Relaxed surfaces of V2InC (P63/mmc)

Miller indices refer to the conventional cell with roughly a = 3.0 Å, c = 13.4 Å. A slab's termination, or an adsorbate's site, needn't be the most stable one. Unless it was free, the lattice is the bulk crystal's, which may come from another functional.

A (10-10) slab (8 C, 8 In and 16 V atoms), relaxed in r2SCAN:
32
Lattice="3.0067 0 0 0 13.5247 0 0 0 25.8433" pbc="T T F"
In 1.503 10.144 7.221
V 0 7.926 8.42
V 0 12.361 8.42
C 1.503 6.768 8.959
C 1.503 13.519 8.959
V 0 0.945 9.904
V 0 5.818 9.904
In 0 10.144 10.036
In 1.503 3.381 10.272
V 1.503 7.835 10.808
V 1.503 12.452 10.808
C 0 6.778 11.66
C 0 13.509 11.66
V 1.503 1.051 12.472
V 1.503 5.711 12.472
In 1.503 10.144 12.718
In 0 3.381 13.126
V 0 7.813 13.371
V 0 12.474 13.371
C 1.503 0.015 14.183
C 1.503 6.747 14.183
V 0 1.073 15.035
V 0 5.689 15.035
In 0 10.144 15.571
In 1.503 3.381 15.807
V 1.503 7.707 15.939
V 1.503 12.58 15.939
C 0 0.005 16.885
C 0 6.757 16.885
V 1.503 1.164 17.424
V 1.503 5.599 17.424
In 0 3.381 18.623

A (10-12) slab (10 C, 10 In and 20 V atoms), relaxed in r2SCAN:
40
Lattice="3.0067 0 0 0 14.4927 0 0 0 26.6534" pbc="T T F"
In 0 7.997 7.686
V 0 10.785 7.72
V 1.503 5.599 8.301
C 0 4.326 8.429
C 1.503 11.797 8.449
In 0 0.705 8.582
V 1.503 3.124 9.005
V 1.503 10.016 9.627
V 0 12.303 9.672
V 0 4.79 10.512
In 1.503 7.326 10.457
C 0 10.716 10.894
C 1.503 3.491 10.961
In 1.503 14.257 11.154
V 0 2.205 11.357
V 0 9.147 12.15
V 1.503 11.396 12.073
V 1.503 3.873 12.919
In 0 6.348 12.966
C 0 2.568 13.327
C 1.503 9.814 13.327
V 1.503 1.263 13.734
In 0 13.281 13.687
V 0 10.482 14.503
V 1.503 8.233 14.58
V 0 2.931 15.296
In 1.503 5.372 15.5
C 1.503 1.645 15.692
C 0 8.913 15.759
V 0 0.347 16.142
In 1.503 12.303 16.196
V 0 7.326 16.982
V 1.503 9.613 17.026
V 1.503 2.012 17.648
In 0 4.431 18.071
C 0 0.81 18.224
C 1.503 7.832 18.204
V 1.503 14.03 18.353
V 0 8.844 18.933
In 0 11.632 18.968

A (0001) slab (2 C, 2 In and 4 V atoms), relaxed in r2SCAN with the first 3 atoms held:
8
Lattice="3.0067 0 0 -1.5033 2.6038 0 0 0 25.7523" pbc="T T F"
In 0 1.736 11.71
V 1.503 0.868 14.042
C 0 0 15.091
V 0 1.736 7.328
C 0 0 8.308
V 1.503 0.868 9.373
V 0 1.736 16.138
In 1.503 0.868 18.527

A (0001) slab (4 C, 4 In and 8 V atoms), relaxed in r2SCAN:
16
Lattice="3.0067 0 0 0 5.2077 0 0 0 28.0847" pbc="T T F"
In 1.503 3.635 7.3
V 1.503 0.998 9.629
V 0 3.549 9.648
C 0 0.106 10.62
C 1.503 2.697 10.697
V 0 1.818 11.723
V 1.503 4.449 11.699
In 0 3.575 14.031
In 1.503 0.972 14.054
V 0 1.845 16.386
V 1.503 4.421 16.362
C 0 0.093 17.387
C 1.503 2.71 17.465
V 1.503 0.945 18.437
V 0 3.602 18.456
In 0 1.032 20.785

A (20-23) slab (18 C, 18 In and 36 V atoms), relaxed in r2SCAN with the first 26 atoms held:
72
Lattice="3.0067 0 0 1.5033 28.1548 0 0 0 27.0463" pbc="T T F"
C 1.503 4.33 11.532
V 1.503 12.316 12.031
V 3.007 3.081 12.075
In 3.007 21.776 12.053
V 1.503 19.294 12.24
C 1.503 25.265 12.157
In 1.503 0.6 12.262
V 3.007 10.06 12.283
C 3.007 18.046 12.783
In 3.007 7.337 13.304
V 1.503 16.797 13.326
V 3.007 26.032 13.282
C 1.503 10.826 13.408
V 1.503 4.856 13.491
In 3.007 14.316 13.512
V 1.503 23.776 13.534
C 3.007 3.607 14.033
V 3.007 11.593 14.533
V 1.503 2.359 14.576
In 1.503 21.053 14.555
V 3.007 18.572 14.741
C 3.007 24.543 14.659
V 1.503 9.337 14.785
In 1.503 28.032 14.763
C 1.503 17.323 15.284
V 1.503 25.309 15.784
V 3.007 11.329 7.753
In 3.007 8.555 7.924
C 1.503 12.41 8.436
V 1.503 6.197 8.726
C 3.007 4.935 8.955
V 1.503 25.057 9.013
In 1.503 22.28 9.224
In 3.007 1.327 9.557
V 1.503 3.785 9.628
V 3.007 12.99 9.634
V 1.503 10.72 9.7
C 3.007 26.13 9.657
V 3.007 19.94 9.977
C 1.503 18.684 10.194
In 1.503 8.104 10.73
In 1.503 15.122 10.768
V 1.503 26.747 10.826
C 3.007 11.506 10.927
V 3.007 17.543 10.871
V 3.007 5.578 10.991
V 3.007 24.437 10.962
V 3.007 16.077 15.832
In 1.503 6.578 15.934
C 3.007 10.119 15.9
V 3.007 4.131 15.977
In 1.503 13.544 16.083
V 3.007 23.085 16.07
C 1.503 2.898 16.506
V 3.007 1.643 17.044
V 1.503 10.922 17.105
V 1.503 17.864 17.194
C 1.503 23.755 17.23
V 3.007 8.642 17.256
In 3.007 20.337 17.264
In 3.007 27.306 17.256
C 3.007 16.714 17.867
V 1.503 15.452 18.092
V 3.007 24.692 18.095
C 1.503 9.25 18.432
V 1.503 3.34 18.452
In 3.007 5.813 18.591
In 3.007 13.098 18.886
C 3.007 2.172 19.116
V 3.007 10.314 19.08
V 1.503 0.91 19.336
In 1.503 26.545 19.895

A (10-11) slab (10 C, 10 In and 20 V atoms), relaxed in r2SCAN with the first 17 atoms held:
40
Lattice="3.0067 0 0 1.5033 13.7731 0 0 0 28.1819" pbc="T T F"
V 3.007 6.358 11.512
V 1.503 13.162 11.938
C 1.503 5.164 12.166
V 3.007 10.938 12.394
V 3.007 3.97 12.82
In 1.503 1.515 13.231
C 1.503 11.804 13.444
In 3.007 8.32 13.657
V 1.503 5.865 14.069
V 3.007 12.67 14.495
C 3.007 4.671 14.723
V 1.503 10.446 14.951
V 1.503 3.477 15.377
In 3.007 1.023 15.788
C 3.007 11.312 16.001
In 1.503 7.827 16.214
V 3.007 5.373 16.626
V 3.007 11.812 7.768
In 3.007 9.067 8.179
C 1.503 12.947 8.356
V 1.503 6.799 9.189
C 3.007 5.573 9.523
V 3.007 13.627 9.5
V 1.503 11.368 9.758
V 1.503 4.499 10.306
In 3.007 2.079 10.421
C 3.007 12.255 10.912
In 1.503 8.857 11.024
V 1.503 12.193 17.02
C 1.503 4.195 17.251
V 3.007 9.998 17.539
V 3.007 2.993 17.899
In 1.503 0.533 18.334
C 1.503 10.776 18.625
In 3.007 7.318 18.985
V 1.503 4.822 19.148
V 3.007 11.785 19.4
C 3.007 3.721 19.914
V 1.503 2.48 20.244
In 3.007 0.019 21.03

A (10-13) slab (20 C, 20 In and 40 V atoms), relaxed in r2SCAN:
80
Lattice="6.0133 0 0 1.5033 15.6185 0 0 0 25.8339" pbc="T T F"
C 1.505 15.429 7.491
In 1.502 3.427 7.937
In 4.51 3.424 7.936
In 1.5 10.914 8.216
C 1.505 7.095 8.347
C 4.505 7.097 8.342
In 4.507 10.941 8.287
V 3.003 8.378 8.432
V 6.013 8.376 8.429
V 1.507 13.782 8.374
V 4.508 13.879 8.374
V 1.463 0.373 8.545
V 4.554 0.373 8.544
V 3.007 5.808 8.715
V 6.011 5.818 8.714
C 2.996 14.287 9.566
C 6.024 14.286 9.56
In 3.008 2.117 10.32
In 6.013 2.106 10.332
V 1.505 7.191 10.483
V 4.508 7.195 10.48
V 3.012 12.522 10.514
V 6.007 12.521 10.512
C 3.007 5.836 10.71
C 6.013 5.836 10.707
In 3.005 9.725 10.818
In 6.016 9.724 10.815
V 1.502 14.78 10.837
V 4.512 14.79 10.815
V 1.504 4.499 10.906
V 4.509 4.5 10.905
C 1.503 12.995 11.782
C 4.51 13.007 11.786
In 1.506 0.766 12.7
In 4.508 0.765 12.704
V 3.007 5.905 12.709
V 6.013 5.903 12.705
V 1.504 11.24 12.779
V 4.511 11.241 12.78
C 1.503 4.554 12.917
C 4.51 4.554 12.917
V 3.007 3.204 13.129
V 6.013 3.202 13.125
In 1.501 8.341 13.133
In 4.512 8.342 13.13
V 3.006 13.486 13.055
V 6.013 13.484 13.053
C 6.014 11.719 14.048
C 3.007 11.731 14.052
V 1.502 4.608 14.928
V 4.511 4.607 14.929
V 3.008 9.945 14.997
V 6.012 9.936 15.019
In 1.505 15.001 15.016
In 4.507 15.002 15.019
C 3.007 3.271 15.127
C 6.013 3.271 15.123
V 1.498 12.203 15.32
V 4.516 12.204 15.322
V 1.502 1.916 15.35
V 4.512 1.912 15.353
In 3.007 7.001 15.501
In 6.012 6.99 15.514
C 1.514 10.438 16.268
C 4.499 10.44 16.274
V 3.009 3.289 17.12
V 6.013 3.299 17.119
V 1.544 8.734 17.289
V 4.466 8.734 17.29
V 3.007 0.731 17.405
V 6.017 0.729 17.402
C 1.501 2.012 17.487
C 4.515 2.01 17.492
V 6.015 10.846 17.46
V 3.003 10.944 17.46
In 6.016 13.785 17.547
In 3.01 13.811 17.618
In 1.505 5.68 17.896
In 4.51 5.683 17.898
C 3.005 9.297 18.342

A (1 0 -1 11) slab (20 C, 20 In and 40 V atoms), relaxed in r2SCAN with the first 40 atoms held:
80
Lattice="3.0067 0 0 1.5033 31.6749 0 0 0 28.7573" pbc="T T F"
In 1.503 22.131 11.727
C 1.503 29.853 11.82
In 3.007 5.901 11.913
V 1.503 10.821 12.169
C 1.503 12.839 12.376
V 1.503 26.266 12.354
V 3.007 31.086 12.398
V 1.503 14.856 12.583
In 3.007 19.776 12.839
C 3.007 27.499 12.932
In 1.503 3.546 13.024
V 3.007 8.466 13.28
C 3.007 10.484 13.488
V 3.007 23.911 13.466
V 1.503 28.731 13.509
V 3.007 12.501 13.695
In 1.503 17.422 13.951
C 1.503 25.144 14.043
In 3.007 1.192 14.136
V 1.503 6.112 14.392
C 1.503 8.129 14.599
V 1.503 21.557 14.578
V 3.007 26.377 14.621
V 1.503 10.147 14.807
In 3.007 15.067 15.063
C 3.007 22.79 15.155
In 3.007 30.512 15.248
V 3.007 3.757 15.504
C 3.007 5.775 15.711
V 3.007 19.202 15.689
V 1.503 24.022 15.733
V 3.007 7.792 15.918
In 1.503 12.713 16.174
C 1.503 20.435 16.267
In 1.503 28.158 16.36
V 1.503 1.403 16.616
C 1.503 3.42 16.823
V 1.503 16.848 16.801
V 3.007 21.668 16.845
V 1.503 5.438 17.03
In 3.007 0.661 6.855
V 3.007 3.845 8.05
In 3.007 29.643 8.087
C 1.503 5.14 8.338
In 1.503 13.248 8.316
V 1.503 1.576 9.049
V 3.007 6.13 9.166
In 1.503 27.061 9.356
In 3.007 10.839 9.611
C 3.007 2.782 9.685
V 1.503 15.462 10.03
V 1.503 30.939 10.127
V 1.503 4.059 10.205
C 1.503 17.313 10.204
In 1.503 8.296 10.506
In 3.007 24.563 10.553
C 1.503 0.498 10.717
V 3.007 13.19 11.103
V 3.007 28.62 11.24
V 3.007 1.715 11.333
C 3.007 15.221 11.28
V 3.007 17.259 11.362
C 3.007 18.158 17.365
In 3.007 10.135 17.455
In 3.007 25.661 17.56
V 1.503 30.764 17.699
V 3.007 14.714 17.776
C 3.007 1.105 17.946
V 1.503 19.358 17.927
V 3.007 3.088 18.096
C 1.503 15.685 18.615
In 1.503 23.131 18.815
V 3.007 28.408 18.798
V 3.007 16.989 18.92
C 3.007 30.428 19.018
V 1.503 0.742 19.198
V 1.503 26.169 19.985
C 1.503 28.156 20.117
V 1.503 30.112 20.256
V 3.007 27.469 21.251

A (10-13) slab (10 C, 10 In and 20 V atoms), relaxed in r2SCAN with the first 16 atoms held:
40
Lattice="3.0067 0 0 1.5033 15.6185 0 0 0 24.9336" pbc="T T F"
V 1.503 7.198 10.435
In 3.007 2.06 10.474
V 3.007 12.54 10.513
C 3.007 5.856 10.662
V 1.503 14.79 10.811
V 1.503 4.514 10.889
In 3.007 9.652 10.85
C 1.503 13.014 11.79
In 1.503 0.757 12.729
V 3.007 5.896 12.69
V 1.503 11.238 12.768
C 1.503 4.554 12.917
V 3.007 3.211 13.144
In 1.503 8.35 13.105
V 3.007 13.488 13.066
C 3.007 11.712 14.044
C 1.503 15.431 7.476
In 1.503 3.41 8.02
C 1.503 7.091 8.304
In 1.503 10.896 8.312
V 3.007 8.375 8.403
V 1.503 13.806 8.366
V 1.503 0.431 8.452
V 3.007 5.807 8.674
C 3.007 14.322 9.539
V 1.503 4.605 14.937
V 3.007 9.931 14.985
In 1.503 14.99 15.028
C 3.007 3.271 15.147
V 1.503 12.171 15.316
V 1.503 1.909 15.368
In 3.007 7.005 15.501
C 1.503 10.428 16.23
V 3.007 3.256 17.142
V 1.503 8.773 17.27
V 3.007 0.689 17.422
C 1.503 1.969 17.51
V 3.007 10.667 17.53
In 3.007 13.719 17.543
In 1.503 5.679 17.893

A (10-14) slab (10 C, 10 In and 20 V atoms), relaxed in r2SCAN with the first 14 atoms held:
40
Lattice="3.0067 0 0 0 17.0704 0 0 0 24.2351" pbc="T T F"
V 1.503 11.017 10.718
In 1.503 13.924 10.766
V 0 1.952 11.406
C 1.503 0.592 11.454
C 1.503 9.127 11.454
V 0 16.302 11.502
In 1.503 4.33 12.141
V 1.503 7.237 12.189
V 0 9.428 12.781
In 0 12.335 12.829
V 1.503 0.363 13.469
C 0 7.538 13.517
C 0 16.073 13.517
V 1.503 14.713 13.565
C 1.503 3.643 7.212
V 0 2.353 7.519
V 0 4.921 7.478
C 1.503 12.088 7.512
In 1.503 7.477 7.673
V 1.503 10.352 8.166
In 0 15.66 8.423
V 0 12.565 8.562
V 1.503 3.512 9.359
C 0 10.704 9.398
V 1.503 0.789 9.455
C 0 2.135 9.455
In 0 5.987 10.029
V 0 8.803 10.133
V 0 5.641 14.204
In 0 2.664 14.317
V 1.503 7.839 14.818
In 1.503 10.743 15.198
V 0 13.278 15.41
C 1.503 5.969 15.502
V 0 15.838 15.498
C 1.503 14.519 15.701
V 1.503 4.153 16.283
In 1.503 1.059 16.537
V 0 5.932 16.837
In 0 8.732 17.24

A (10-15) slab (24 C, 24 In and 48 V atoms), relaxed in r2SCAN:
96
Lattice="6.0133 0 0 1.5033 18.7728 0 0 0 25.8155" pbc="T T F"
In 1.482 14.089 7.15
In 4.489 14.292 7.175
C 1.504 18.553 7.414
V 1.507 16.739 7.889
V 4.512 16.997 7.865
C 3.006 8.335 8.175
C 6.014 8.335 8.173
V 1.505 7.024 8.352
V 4.508 7.024 8.351
V 1.48 0.048 8.561
V 4.535 0.046 8.561
In 1.501 3.417 8.606
In 4.512 3.42 8.605
V 1.503 9.568 8.587
V 4.511 9.565 8.604
In 3.011 12.084 9.015
In 6.006 12.082 9.015
C 3.008 16.898 9.153
C 6.016 16.896 9.151
V 3.005 14.949 9.692
V 6.015 14.948 9.691
V 3.006 5.325 10.075
V 6.014 5.342 10.076
C 1.504 6.662 10.277
C 4.508 6.661 10.278
V 3.007 8.03 10.306
V 6.013 8.037 10.307
V 1.504 17.098 10.488
V 4.511 17.101 10.475
In 3.007 1.427 10.6
In 6.014 1.381 10.623
C 1.503 15.143 11.016
C 4.51 15.143 11.013
In 1.504 10.367 11.241
In 4.509 10.356 11.252
V 1.503 13.192 11.529
V 4.511 13.182 11.539
V 1.502 3.524 11.843
V 4.512 3.524 11.842
C 3.007 4.873 12.02
C 6.013 4.877 12.017
V 1.505 6.222 12.198
V 4.509 6.222 12.198
V 3.01 15.296 12.358
V 6.01 15.297 12.359
In 3.01 18.245 12.63
In 6.011 18.244 12.63
C 3.004 13.355 12.907
C 6.016 13.356 12.908
In 3.009 8.467 13.185
In 6.01 8.466 13.186
V 3.01 11.414 13.457
V 6.01 11.415 13.458
V 3.008 1.716 13.618
V 6.012 1.716 13.617
C 1.504 3.061 13.798
C 4.51 3.065 13.795
V 3.005 4.414 13.974
V 6.015 4.414 13.973
V 1.504 13.519 14.287
V 4.509 13.528 14.276
In 1.503 16.344 14.575
In 4.511 16.355 14.563
C 1.504 11.567 14.799
C 4.51 11.568 14.803
In 4.509 6.511 15.216
In 1.503 6.557 15.193
V 1.503 9.613 15.328
V 4.509 9.609 15.341
C 3.008 1.277 15.538
C 6.012 1.276 15.538
V 3.007 18.674 15.509
V 6.013 18.681 15.51
V 1.503 2.596 15.74
V 4.511 2.613 15.741
V 3.005 11.763 16.124
V 6.015 11.762 16.124
C 3.004 9.815 16.665
C 6.012 9.813 16.663
In 3.014 14.629 16.8
In 6.009 14.627 16.8
In 3.005 4.518 17.21
In 6.016 4.521 17.209
V 1.504 17.143 17.228
V 4.509 17.146 17.211
V 2.982 7.892 17.254
V 6.036 7.89 17.254
V 3.008 0.914 17.464
V 6.012 0.914 17.464
C 3.006 18.376 17.643
C 6.014 18.376 17.641
V 1.5 9.972 17.926
V 4.508 9.714 17.95
C 1.503 8.158 18.401
In 4.531 12.419 18.64
In 1.524 12.622 18.665
